Relaxed structures from a DFT study of an O vacancy near the interface of monoclinic HfO2(001) on amorphous SiO2

They can include metastable forms and reference structures, such as a clean host or a free molecule. Learned potentials proposed many of the starting structures, and made any amorphous part.

A periodic cell (Hf50O177Si39), relaxed in HSE06:
266
Lattice="11.4649 0 0 0.1224 11.5557 0 0 0 26.6217" pbc="T T T"
O 10.493 1.84 0.107
O 0.514 4.084 0.07
O 2.883 8.632 0.116
O 7.946 8.883 0.127
O 3.448 11.319 0.092
O 1.171 6.733 0.211
O 6.153 4.127 0.311
O 2.776 2.292 0.524
O 9.614 5.307 0.55
O 0.591 9.308 0.509
O 7.449 0.267 0.622
Hf 5.684 11.397 0.676
O 5.45 6.934 0.889
Hf 3.522 6.767 1.015
Hf 9.994 9.021 0.974
Hf 0.777 2.234 1.228
Hf 7.731 4.491 1.267
Hf 9.118 0.794 1.405
Hf 4.715 3.177 1.395
Hf 0.119 5.592 1.592
Hf 2.406 10.101 1.557
Hf 6.818 7.974 1.704
O 1.194 0.317 1.784
O 8.307 2.694 1.82
O 3.579 4.862 1.754
O 5.833 9.714 1.875
O 10.629 7.358 2.014
O 5.467 1.444 2.369
O 10.124 10.698 2.401
O 7.687 6.194 2.506
O 0.901 3.78 2.554
O 3.281 8.358 2.581
O 10.818 1.748 2.741
O 8.627 8.668 2.724
O 6.297 4.021 2.833
O 1.695 6.275 2.807
O 3.866 10.951 2.783
O 3.55 2.846 3.247
O 10.315 5.122 3.235
O 8.136 0.557 3.283
O 1.244 9.737 3.271
Hf 0.213 0.002 3.654
Hf 7.143 2.292 3.692
Hf 2.619 4.606 3.694
Hf 9.494 6.981 3.723
Hf 4.857 9.323 3.72
Hf 3.975 1.035 4.037
Hf 1.774 7.935 4.131
Hf 8.668 10.301 4.096
Hf 10.855 3.355 4.16
Hf 6.311 5.709 4.164
O 1.938 0.784 4.413
O 4.324 5.43 4.442
O 8.854 3.037 4.511
O 6.66 9.993 4.462
O 11.233 7.556 4.571
O 5.865 1.311 5.037
O 10.547 10.554 5.046
O 1.306 3.636 5.104
O 8.212 5.933 5.121
O 3.663 8.244 5.143
O 11.154 1.468 5.335
O 6.606 3.774 5.389
O 2.071 6.073 5.409
O 8.97 8.388 5.38
O 4.389 10.721 5.35
O 3.599 2.04 5.907
O 1.378 8.967 5.917
O 8.281 11.303 5.915
O 10.498 4.385 5.957
O 5.95 6.65 5.989
Hf 1.597 1.737 6.283
Hf 8.48 4.056 6.345
Hf 10.865 8.621 6.346
Hf 6.285 10.958 6.291
Hf 3.928 6.368 6.363
Hf 9.904 0.419 6.709
Hf 5.32 2.749 6.716
Hf 3.12 9.659 6.737
Hf 0.775 5.064 6.788
Hf 7.704 7.355 6.782
O 2.141 11.443 7.039
O 8.975 2.236 7.134
O 4.378 4.544 7.125
O 6.731 9.132 7.112
O 11.322 6.856 7.238
O 10.882 10.279 7.642
O 6.208 1.047 7.658
O 1.655 3.355 7.711
O 8.57 5.659 7.764
O 4.004 7.959 7.756
O 0.108 1.288 7.946
O 4.79 10.515 7.932
O 7.025 3.623 7.993
O 2.453 5.917 8.033
O 9.359 8.19 8.033
O 8.824 0.076 8.513
O 4.287 2.438 8.537
O 2.015 9.302 8.502
O 11.158 4.705 8.615
O 6.652 7.025 8.654
Hf 7.914 1.869 8.9
Hf 5.672 8.806 8.937
Hf 1.093 11.111 8.871
Hf 3.327 4.211 8.966
Hf 10.234 6.51 9.066
Hf 4.706 0.598 9.283
Hf 0.162 2.892 9.372
Hf 7.102 5.205 9.431
Hf 2.491 7.555 9.448
Hf 9.379 9.83 9.358
O 2.71 0.26 9.661
O 7.395 9.522 9.737
O 9.64 2.433 9.869
O 5.097 4.893 9.857
O 0.53 7.101 9.921
O 11.257 10.133 10.197
O 6.589 0.842 10.252
O 2.024 3.183 10.3
O 8.965 5.372 10.388
O 4.427 7.738 10.383
O 0.469 0.991 10.545
O 7.339 3.291 10.528
O 5.142 10.229 10.511
O 2.836 5.601 10.63
O 9.696 7.909 10.732
O 4.32 1.621 11.063
O 2.112 8.832 11.103
O 8.971 10.951 11.134
O 11.255 3.868 11.25
Hf 2.324 1.211 11.522
O 6.718 6.125 11.509
Hf 9.219 3.624 11.582
Hf 4.712 5.923 11.62
Hf 7.064 10.456 11.604
Hf 0.116 8.246 11.709
Hf 6.131 2.199 11.791
Hf 10.757 11.532 11.828
Hf 3.853 9.466 11.893
Hf 1.555 4.593 12.027
O 3.02 11.139 12.337
Hf 8.412 7.032 12.392
O 7.53 8.762 12.386
O 5.012 3.859 12.484
O 1.464 6.868 12.569
O 11.016 9.835 12.704
O 9.635 1.647 12.795
O 2.544 2.892 12.841
O 7.204 0.671 12.876
O 7.616 3.07 13.036
O 4.006 7.706 12.99
O 9.349 4.944 13.082
O 5.453 10.51 13.083
O 0.688 0.649 13.152
O 10.485 7.068 13.18
O 3.289 5.388 13.265
Si 3.998 3.112 13.538
O 4.78 1.604 13.595
Si 8.248 1.704 13.642
O 0.471 4.775 13.648
Si 2.718 6.879 13.584
Si 10.586 5.577 13.936
Si 5.03 0.057 14.231
O 1.6 9.818 14.265
O 8.07 6.923 14.37
Si 0.819 11.275 14.464
O 3.897 3.521 15.051
O 2.306 7.402 15.059
O 10.781 11.008 15.059
O 3.917 11.065 15.071
O 8.194 1.683 15.265
O 6.133 0.254 15.381
O 10.408 5.369 15.535
Si 1.617 8.794 15.533
O 8.968 9.093 15.57
O 1.502 0.398 15.717
Si 8.226 7.65 15.781
O 11.539 8.639 15.961
Si 10.356 9.762 16.016
Si 6.886 1.389 16.23
Si 2.894 11.124 16.3
O 5.995 2.741 16.436
O 6.772 7.854 16.43
Si 4.602 3.583 16.488
O 2.461 9.593 16.673
O 4.768 5.157 16.787
O 9.026 6.869 16.983
Si 10.254 5.829 17.074
O 3.523 2.963 17.505
O 10.242 10.312 17.512
O 3.399 0.32 17.569
O 0.15 6.548 17.571
O 7.204 0.778 17.69
O 4.572 7.708 17.658
Si 6.079 8.318 17.794
Si 4.196 6.151 17.935
O 6.313 9.904 17.88
O 2.617 5.996 18.131
O 10.018 4.664 18.219
Si 3.069 1.692 18.371
O 1.497 1.715 18.701
Si 7.032 11.088 18.714
Si 1.195 6.364 18.779
Si 10.064 10.587 19.077
O 6.643 7.702 19.197
O 4.968 5.667 19.266
O 10.74 0.379 19.446
O 8.468 10.695 19.369
O 1.317 7.716 19.633
O 3.972 1.733 19.69
Si 10.706 4.375 19.691
O 0.647 5.179 19.729
Si 0.384 1.468 19.855
O 10.746 9.392 19.936
O 5.956 11.404 19.872
O 11.018 2.833 20.006
Si 6.128 6.443 20.067
O 7.368 5.465 20.336
Si 0.726 8.918 20.505
O 1.822 10.12 20.46
Si 4.819 0.796 20.685
O 9.781 4.862 20.928
O 1.185 0.995 21.203
O 5.823 1.735 21.516
O 5.446 6.837 21.491
Si 8.319 5.021 21.561
Si 2.201 11.235 21.587
O 3.804 11.549 21.551
O 5.21 4.213 22.003
O 0.555 8.479 22.059
O 7.735 3.606 22.157
Si 6.233 3.016 22.382
Si 5.023 5.718 22.581
O 8.296 6.198 22.698
O 1.726 10.605 23.024
O 3.54 5.851 23.142
Si 0.759 9.331 23.417
O 6.045 2.483 23.908
O 6 5.854 23.86
Si 7.396 6.616 23.996
O 10.792 9.814 23.964
O 10.143 0.703 24.332
O 7.133 8.178 24.27
O 11.262 2.983 24.423
O 1.707 4.714 24.401
O 8.293 10.42 24.495
O 3.517 1.439 24.592
Si 3.223 5.196 24.599
O 1.351 8.407 24.603
O 10.69 5.485 24.778
Si 9.819 10.77 24.806
Si 4.794 2.435 24.907
O 4.131 3.894 24.949
Si 0.33 4.362 25.082
Si 11.099 1.613 25.213
O 8.133 6.023 25.315
Si 7.289 9.428 25.305
O 1.128 1.071 25.69
O 5.948 10.206 25.706
O 3.473 6.226 25.758
Si 9.669 6.207 25.793
Si 2.764 1.093 25.987
O 10.127 7.712 26.019
Si 1.391 8.213 26.201
O 5.193 1.819 26.372
O 9.981 10.773 26.423

A periodic cell (Hf50O177Si39, charge -1, net moment 1 μB), relaxed in HSE06:
266
Lattice="11.4649 0 0 0.1224 11.5557 0 0 0 26.6217" pbc="T T T"
O 10.499 1.834 0.106
O 0.524 4.059 0.064
O 1.052 6.699 0.144
O 2.909 8.569 0.133
O 7.966 8.917 0.148
O 3.448 11.304 0.089
O 6.146 4.141 0.297
O 2.787 2.292 0.521
O 9.636 5.294 0.534
O 5.675 7.087 0.5
O 0.625 9.287 0.501
O 7.455 0.267 0.626
Hf 5.694 11.39 0.692
Hf 3.838 6.84 1.011
Hf 10.011 9.013 0.969
Hf 0.786 2.238 1.23
Hf 7.745 4.489 1.239
Hf 9.125 0.798 1.411
Hf 4.731 3.197 1.408
Hf 0.131 5.602 1.592
Hf 2.401 10.083 1.553
Hf 6.864 7.968 1.744
O 1.205 0.314 1.781
O 8.318 2.695 1.813
O 3.677 4.944 1.789
O 5.848 9.707 1.891
O 10.619 7.355 2.012
O 5.468 1.451 2.369
O 7.739 6.178 2.448
O 10.144 10.716 2.401
O 0.917 3.775 2.548
O 3.276 8.355 2.573
O 10.826 1.753 2.74
O 8.661 8.706 2.704
O 6.323 4.03 2.819
O 3.871 10.943 2.779
O 1.642 6.263 2.854
O 3.542 2.854 3.227
O 10.308 5.115 3.238
O 8.138 0.564 3.283
O 1.245 9.738 3.269
Hf 0.215 0.004 3.647
Hf 7.146 2.312 3.695
Hf 2.631 4.632 3.689
Hf 9.44 6.977 3.721
Hf 4.852 9.302 3.711
Hf 3.977 1.039 4.02
Hf 6.301 5.798 4.123
Hf 1.751 7.923 4.125
Hf 8.674 10.311 4.091
Hf 10.861 3.371 4.151
O 1.944 0.785 4.409
O 8.867 3.022 4.514
O 4.309 5.422 4.484
O 6.661 9.999 4.454
O 11.209 7.569 4.569
O 5.859 1.297 5.028
O 10.549 10.562 5.047
O 1.314 3.641 5.106
O 8.242 5.887 5.145
O 3.653 8.237 5.141
O 11.163 1.465 5.337
O 4.382 10.71 5.342
O 6.609 3.738 5.386
O 2.056 6.084 5.429
O 8.963 8.413 5.384
O 3.6 2.043 5.896
O 1.37 8.97 5.917
O 8.279 11.311 5.917
O 10.505 4.369 5.968
O 5.937 6.654 6
Hf 1.599 1.741 6.27
Hf 8.471 4.062 6.328
Hf 10.856 8.617 6.335
Hf 6.281 10.961 6.272
Hf 3.926 6.359 6.36
Hf 9.905 0.424 6.7
Hf 5.322 2.749 6.702
Hf 7.696 7.354 6.744
Hf 3.114 9.656 6.722
Hf 0.772 5.061 6.781
O 2.14 11.446 7.039
O 8.978 2.235 7.141
O 4.379 4.538 7.143
O 6.726 9.135 7.105
O 11.317 6.853 7.24
O 10.878 10.284 7.643
O 6.209 1.051 7.654
O 1.654 3.355 7.715
O 8.566 5.663 7.771
O 3.996 7.966 7.758
O 0.108 1.29 7.948
O 4.786 10.521 7.926
O 7.023 3.628 7.992
O 2.452 5.916 8.042
O 9.355 8.193 8.032
O 8.821 0.076 8.514
O 4.279 2.43 8.537
O 2.009 9.302 8.5
O 11.154 4.705 8.624
O 6.644 7.025 8.65
Hf 7.914 1.871 8.887
Hf 5.671 8.804 8.919
Hf 1.09 11.109 8.86
Hf 3.326 4.206 8.96
Hf 10.227 6.511 9.053
Hf 4.705 0.596 9.271
Hf 9.376 9.832 9.343
Hf 0.16 2.891 9.365
Hf 7.102 5.209 9.414
Hf 2.487 7.556 9.435
O 2.709 0.252 9.665
O 7.393 9.519 9.735
O 9.639 2.431 9.876
O 5.097 4.893 9.86
O 0.524 7.109 9.917
O 6.586 0.839 10.249
O 11.251 10.129 10.197
O 2.019 3.177 10.306
O 8.956 5.375 10.395
O 4.419 7.735 10.383
O 0.468 0.988 10.544
O 7.336 3.29 10.524
O 5.14 10.225 10.505
O 2.83 5.596 10.63
O 9.69 7.905 10.737
O 4.319 1.618 11.065
O 2.105 8.838 11.1
O 8.966 10.951 11.132
O 11.251 3.87 11.253
Hf 2.323 1.207 11.514
O 6.713 6.133 11.516
Hf 9.214 3.63 11.574
Hf 4.709 5.928 11.608
Hf 7.061 10.453 11.593
Hf 0.112 8.252 11.698
Hf 6.13 2.199 11.779
Hf 10.752 11.532 11.818
Hf 3.845 9.467 11.882
Hf 1.554 4.589 12.018
O 3.019 11.141 12.348
Hf 8.411 7.034 12.381
O 7.534 8.765 12.39
O 5.01 3.854 12.482
O 1.458 6.874 12.563
O 11.015 9.84 12.707
O 9.632 1.642 12.798
O 2.54 2.889 12.844
O 7.197 0.671 12.874
O 7.612 3.071 13.033
O 3.997 7.721 12.995
O 9.35 4.942 13.085
O 5.452 10.504 13.08
O 0.678 0.647 13.153
O 10.483 7.072 13.183
O 3.288 5.395 13.258
Si 3.997 3.106 13.531
O 4.774 1.599 13.601
Si 8.242 1.703 13.635
O 0.477 4.781 13.649
Si 2.712 6.883 13.574
Si 10.588 5.579 13.931
Si 5.024 0.05 14.224
O 1.592 9.81 14.265
O 8.066 6.926 14.371
Si 0.809 11.266 14.457
O 3.902 3.531 15.043
O 2.297 7.393 15.057
O 10.775 11.001 15.069
O 3.917 11.052 15.073
O 8.184 1.682 15.261
O 6.126 0.245 15.38
O 10.411 5.37 15.534
Si 1.608 8.784 15.529
O 8.958 9.093 15.591
O 1.496 0.389 15.711
Si 8.219 7.645 15.783
O 11.531 8.629 15.96
Si 10.353 9.755 16.023
Si 6.88 1.381 16.224
Si 2.886 11.112 16.293
O 5.985 2.73 16.442
O 6.766 7.845 16.442
Si 4.593 3.576 16.484
O 2.451 9.582 16.671
O 4.762 5.146 16.803
O 9.018 6.859 16.986
Si 10.25 5.826 17.072
O 3.503 2.95 17.487
O 10.254 10.302 17.524
O 3.385 0.307 17.567
O 0.14 6.551 17.578
O 7.205 0.769 17.684
O 4.562 7.702 17.66
Si 6.07 8.313 17.801
Si 4.185 6.145 17.943
O 6.305 9.899 17.886
O 2.605 5.993 18.134
O 10.017 4.657 18.215
Si 3.058 1.682 18.362
O 1.487 1.709 18.7
Si 7.03 11.085 18.712
Si 1.186 6.366 18.784
Si 10.065 10.582 19.086
O 6.622 7.704 19.211
O 4.948 5.671 19.281
O 8.465 10.688 19.367
O 10.73 0.379 19.455
O 1.314 7.719 19.636
O 3.968 1.734 19.675
Si 10.697 4.375 19.693
O 0.636 5.183 19.735
Si 0.379 1.467 19.86
O 5.959 11.414 19.87
O 11.015 2.834 20.009
O 10.746 9.393 19.954
Si 6.108 6.445 20.085
O 7.351 5.468 20.34
Si 0.729 8.919 20.518
O 1.822 10.125 20.459
Si 4.817 0.808 20.679
O 9.764 4.863 20.921
O 1.185 0.997 21.204
O 3.682 0 21.542
O 5.814 1.756 21.503
O 5.427 6.84 21.507
Si 8.306 5.03 21.568
Si 2.203 11.236 21.59
O 5.194 4.224 22.025
O 0.575 8.476 22.069
O 7.723 3.614 22.158
Si 6.222 3.026 22.392
Si 5.015 5.728 22.613
O 8.287 6.211 22.692
O 1.74 10.604 23.024
O 3.542 5.877 23.19
Si 0.78 9.325 23.435
O 6.047 2.469 23.907
O 6.01 5.857 23.873
Si 7.406 6.617 24.017
O 10.81 9.809 23.965
O 10.154 0.695 24.326
O 7.153 8.178 24.287
O 11.255 2.978 24.419
O 1.713 4.68 24.387
O 8.306 10.414 24.503
O 3.529 1.428 24.599
Si 3.215 5.181 24.632
O 1.392 8.411 24.61
O 10.704 5.483 24.762
Si 9.832 10.763 24.812
Si 4.803 2.425 24.92
O 4.144 3.885 24.938
Si 0.334 4.354 25.085
Si 11.105 1.608 25.214
O 8.157 5.986 25.301
Si 7.301 9.428 25.33
O 1.137 1.066 25.679
O 5.958 10.219 25.706
O 3.429 6.174 25.826
Si 9.689 6.204 25.787
Si 2.769 1.085 25.994
O 10.089 7.726 25.994
Si 1.417 8.16 26.21
O 5.206 1.817 26.382
O 10.01 10.775 26.423

A periodic cell (Hf50O177Si39, charge -2), relaxed in HSE06:
266
Lattice="11.4649 0 0 0.1224 11.5557 0 0 0 26.6217" pbc="T T T"
O 10.506 1.831 0.103
O 0.53 4.047 0.064
O 1.011 6.683 0.112
O 3.451 11.29 0.087
O 2.93 8.538 0.161
O 7.983 8.917 0.154
O 6.138 4.144 0.288
O 5.745 7.167 0.349
O 2.793 2.285 0.517
O 9.651 5.281 0.521
O 0.643 9.275 0.504
O 7.455 0.252 0.65
Hf 5.691 11.367 0.721
Hf 3.978 6.87 1.05
Hf 10.009 9.008 0.965
Hf 0.792 2.238 1.232
Hf 7.749 4.485 1.221
Hf 9.127 0.801 1.415
Hf 4.739 3.203 1.417
Hf 0.133 5.607 1.594
Hf 2.41 10.071 1.565
O 1.217 0.317 1.784
O 8.321 2.696 1.805
O 3.701 4.948 1.808
Hf 6.869 7.928 1.769
O 5.857 9.681 1.897
O 10.615 7.352 2.005
O 5.482 1.456 2.378
O 7.789 6.156 2.419
O 10.16 10.733 2.4
O 0.926 3.773 2.546
O 3.256 8.363 2.593
O 10.832 1.762 2.738
O 8.688 8.739 2.684
O 6.334 4.04 2.813
O 3.903 10.938 2.761
O 1.63 6.26 2.864
O 3.543 2.843 3.231
O 10.314 5.12 3.242
O 8.159 0.583 3.294
O 1.242 9.744 3.275
Hf 0.214 0.007 3.642
Hf 7.143 2.324 3.696
Hf 2.64 4.633 3.674
Hf 9.398 6.992 3.71
Hf 4.893 9.237 3.706
Hf 3.985 1.017 4.011
Hf 10.862 3.384 4.142
Hf 6.277 5.869 4.074
Hf 1.744 7.921 4.121
Hf 8.676 10.32 4.085
O 1.949 0.78 4.41
O 6.664 10.078 4.443
O 8.873 3.027 4.511
O 4.299 5.436 4.485
O 11.196 7.582 4.564
O 5.853 1.293 5.031
O 1.317 3.639 5.108
O 8.232 5.877 5.136
O 10.553 10.57 5.052
O 3.658 8.215 5.151
O 11.165 1.468 5.337
O 4.376 10.693 5.339
O 6.612 3.705 5.389
O 2.042 6.085 5.434
O 8.964 8.439 5.384
O 3.601 2.031 5.901
O 1.372 8.973 5.918
O 8.286 11.316 5.932
O 10.504 4.371 5.969
O 5.925 6.612 6.021
Hf 1.602 1.743 6.258
Hf 8.462 4.072 6.309
Hf 10.853 8.62 6.322
Hf 6.28 10.976 6.258
Hf 3.92 6.355 6.356
Hf 9.909 0.431 6.693
Hf 5.318 2.747 6.693
Hf 7.679 7.361 6.698
Hf 3.118 9.655 6.709
Hf 0.768 5.061 6.771
O 2.137 11.445 7.041
O 8.979 2.243 7.144
O 4.359 4.523 7.141
O 6.701 9.133 7.082
O 11.314 6.854 7.239
O 10.878 10.291 7.646
O 6.211 1.06 7.66
O 1.651 3.358 7.72
O 8.563 5.673 7.763
O 3.991 7.968 7.764
O 4.781 10.529 7.928
O 0.108 1.296 7.952
O 7.018 3.638 7.991
O 2.448 5.919 8.047
O 9.352 8.201 8.027
O 8.825 0.086 8.522
O 4.276 2.428 8.547
O 2.006 9.304 8.501
O 11.148 4.708 8.626
O 6.643 7.033 8.649
Hf 7.912 1.878 8.875
Hf 5.669 8.806 8.902
Hf 1.089 11.109 8.851
Hf 3.32 4.203 8.952
Hf 10.22 6.516 9.034
Hf 4.706 0.596 9.266
Hf 9.376 9.836 9.329
Hf 0.156 2.894 9.358
Hf 7.1 5.217 9.393
Hf 2.482 7.559 9.424
O 2.708 0.251 9.671
O 7.391 9.53 9.724
O 9.636 2.435 9.882
O 5.094 4.902 9.854
O 0.517 7.118 9.913
O 11.248 10.126 10.2
O 6.585 0.839 10.25
O 2.013 3.174 10.311
O 8.947 5.382 10.393
O 4.412 7.736 10.384
O 0.465 0.988 10.546
O 7.33 3.295 10.52
O 5.138 10.224 10.504
O 2.822 5.593 10.629
O 9.682 7.907 10.74
O 4.318 1.615 11.072
O 2.099 8.845 11.099
O 8.963 10.951 11.134
O 11.246 3.879 11.255
Hf 2.322 1.207 11.508
O 6.708 6.141 11.522
Hf 9.209 3.641 11.562
Hf 4.707 5.935 11.593
Hf 7.058 10.456 11.581
Hf 0.107 8.259 11.688
Hf 6.129 2.203 11.77
Hf 10.747 11.534 11.812
Hf 3.838 9.471 11.874
Hf 1.551 4.589 12.01
Hf 8.408 7.039 12.369
O 7.531 8.769 12.387
O 3.016 11.145 12.359
O 5.007 3.855 12.478
O 1.452 6.881 12.557
O 11.017 9.847 12.712
O 9.63 1.64 12.802
O 2.536 2.89 12.846
O 7.19 0.675 12.874
O 7.61 3.075 13.031
O 3.99 7.734 13
O 9.348 4.946 13.086
O 5.45 10.505 13.079
O 0.669 0.649 13.158
O 10.479 7.078 13.186
O 3.287 5.401 13.251
Si 3.995 3.108 13.525
O 4.768 1.601 13.61
Si 8.237 1.706 13.629
Si 2.708 6.887 13.565
O 0.479 4.788 13.65
Si 10.588 5.584 13.925
Si 5.019 0.049 14.218
O 1.587 9.806 14.267
O 8.06 6.931 14.372
Si 0.798 11.259 14.452
O 3.908 3.546 15.036
O 2.291 7.386 15.055
O 3.915 11.048 15.075
O 10.769 10.995 15.081
O 8.176 1.685 15.258
O 6.119 0.24 15.38
O 10.413 5.372 15.533
Si 1.603 8.776 15.525
O 8.95 9.092 15.611
O 1.489 0.381 15.71
Si 8.212 7.64 15.784
O 11.526 8.619 15.959
Si 10.351 9.747 16.031
Si 6.874 1.377 16.219
Si 2.878 11.104 16.288
O 5.976 2.723 16.449
Si 4.585 3.571 16.482
O 6.761 7.837 16.453
O 2.446 9.574 16.669
O 4.756 5.137 16.821
O 9.009 6.851 16.989
Si 10.246 5.822 17.069
O 3.486 2.939 17.471
O 10.265 10.286 17.537
O 3.372 0.295 17.569
O 0.128 6.554 17.587
O 7.207 0.763 17.678
O 4.554 7.697 17.665
Si 6.062 8.307 17.809
O 6.298 9.895 17.892
Si 4.175 6.142 17.953
O 2.594 5.992 18.137
O 10.016 4.65 18.211
Si 3.048 1.674 18.355
O 1.478 1.705 18.7
Si 7.027 11.083 18.71
Si 1.176 6.368 18.791
Si 10.064 10.574 19.096
O 6.604 7.703 19.225
O 4.929 5.674 19.297
O 8.462 10.682 19.365
O 10.724 0.377 19.46
O 1.307 7.719 19.643
O 3.965 1.735 19.664
Si 10.687 4.373 19.694
O 0.627 5.182 19.74
Si 0.374 1.465 19.864
O 5.959 11.421 19.868
O 11.011 2.832 20.009
O 10.743 9.393 19.976
Si 6.091 6.445 20.103
O 7.337 5.469 20.343
Si 0.73 8.918 20.536
O 1.819 10.126 20.461
Si 4.815 0.816 20.675
O 9.749 4.86 20.914
O 1.183 0.996 21.205
O 3.681 0.005 21.534
O 5.807 1.771 21.492
O 5.414 6.84 21.524
Si 8.295 5.035 21.573
Si 2.204 11.237 21.595
O 5.182 4.228 22.039
O 0.591 8.473 22.084
O 7.713 3.618 22.16
Si 6.212 3.03 22.402
Si 5.011 5.731 22.642
O 8.286 6.22 22.688
O 1.748 10.604 23.026
O 3.548 5.896 23.233
Si 0.794 9.322 23.455
O 6.051 2.451 23.906
O 6.027 5.846 23.879
Si 7.415 6.62 24.03
O 10.82 9.809 23.966
O 10.16 0.691 24.323
O 7.164 8.18 24.284
O 11.268 2.972 24.417
O 1.729 4.672 24.396
O 8.312 10.406 24.511
O 3.538 1.414 24.602
O 1.422 8.419 24.623
Si 3.226 5.179 24.674
O 10.715 5.473 24.748
Si 9.837 10.759 24.818
Si 4.811 2.411 24.932
O 4.158 3.872 24.921
Si 0.346 4.349 25.089
Si 11.113 1.603 25.215
O 8.176 5.969 25.291
Si 7.306 9.419 25.351
O 1.144 1.054 25.672
O 5.966 10.224 25.715
Si 9.707 6.2 25.782
O 3.441 6.136 25.888
Si 2.774 1.073 25.998
O 10.086 7.728 25.975
Si 1.441 8.14 26.228
O 5.215 1.808 26.391
O 10.025 10.778 26.424
